Relaxed point defects in Ti3TaC4 (Pm-3m)

Each is one defect in a periodic cell, named by the atoms that it adds and removes. Nearby atoms may have rearranged, and its site needn't be the most stable one. Unless it was free, the lattice is the bulk crystal's, which may come from another functional.

O in place of one C atom (C35OTa9Ti27), relaxed in r2SCAN:
72
Lattice="0 -4.3659 -8.7317 -8.7317 0 4.3659 -4.3659 8.7317 0" pbc="T T T"
Ti -4.355 -2.181 -6.555
Ti -2.189 0.011 -6.551
Ti -4.371 2.175 -6.552
Ti -6.555 4.358 -6.552
C -4.363 -4.366 -6.549
C -2.167 -2.183 -6.547
C -4.364 0.001 -6.549
C -6.549 2.183 -6.549
C -4.357 4.376 -6.549
C -8.721 -2.183 -4.357
Ti -6.544 -2.183 -4.439
C -4.374 -2.183 -4.357
Ti -2.183 -2.183 -4.366
Ta -8.729 0.001 -4.366
C -6.549 -0.009 -4.355
Ta -4.365 0 -4.364
C -2.183 0.003 -4.366
Ti -10.917 2.176 -4.377
C -8.732 2.183 -4.369
Ti -6.545 2.19 -4.373
C -4.366 2.183 -4.366
Ti -2.186 2.176 -4.358
C -10.915 4.375 -4.357
Ta -8.73 4.364 -4.367
C -6.549 4.363 -4.366
Ta -4.367 4.366 -4.368
Ti -8.805 -2.179 -2.183
O -6.549 -2.183 -2.183
C -8.723 -0.008 -2.183
C -4.375 -0.011 -2.183
Ti -2.176 0.008 -2.179
Ti -6.548 0.073 -2.179
C -10.913 2.199 -2.183
Ti -8.732 2.183 -2.183
C -6.55 2.167 -2.183
Ti -4.361 2.191 -2.18
C -2.183 2.183 -2.183
Ti -10.915 4.292 -2.187
C -8.74 4.374 -2.183
Ti -6.542 4.355 -2.181
C -4.368 4.365 -2.183
Ti -8.658 6.544 -2.183
C -6.565 6.549 -2.184
Ti -4.377 6.546 -2.176
C -8.723 -2.183 -0.009
Ta -8.733 0.002 0.002
C -6.549 -0.009 -0.008
Ta -4.366 -0.002 0.001
C -2.183 0 0
C -8.732 2.183 0.003
Ti -6.546 2.189 0.011
C -4.365 2.183 0.002
Ti -2.191 2.186 -0.005
C -10.915 4.375 -0.011
Ta -8.734 4.365 0
C -6.549 4.364 0.001
Ta -4.366 4.366 0
C -8.742 6.549 -0.009
Ti -6.54 6.546 0.005
C -4.367 6.549 -0.002
Ti -10.919 6.548 0.073
C -8.735 0 2.183
Ti -6.549 0 2.183
Ti -8.739 2.186 2.176
C -6.549 2.181 2.199
Ti -10.918 4.361 2.191
C -8.732 4.366 2.183
Ti -6.546 4.371 2.175
Ti -8.724 6.545 2.19
C -10.914 6.55 2.167
Ta -8.732 0.002 4.365
C -10.915 4.368 4.365
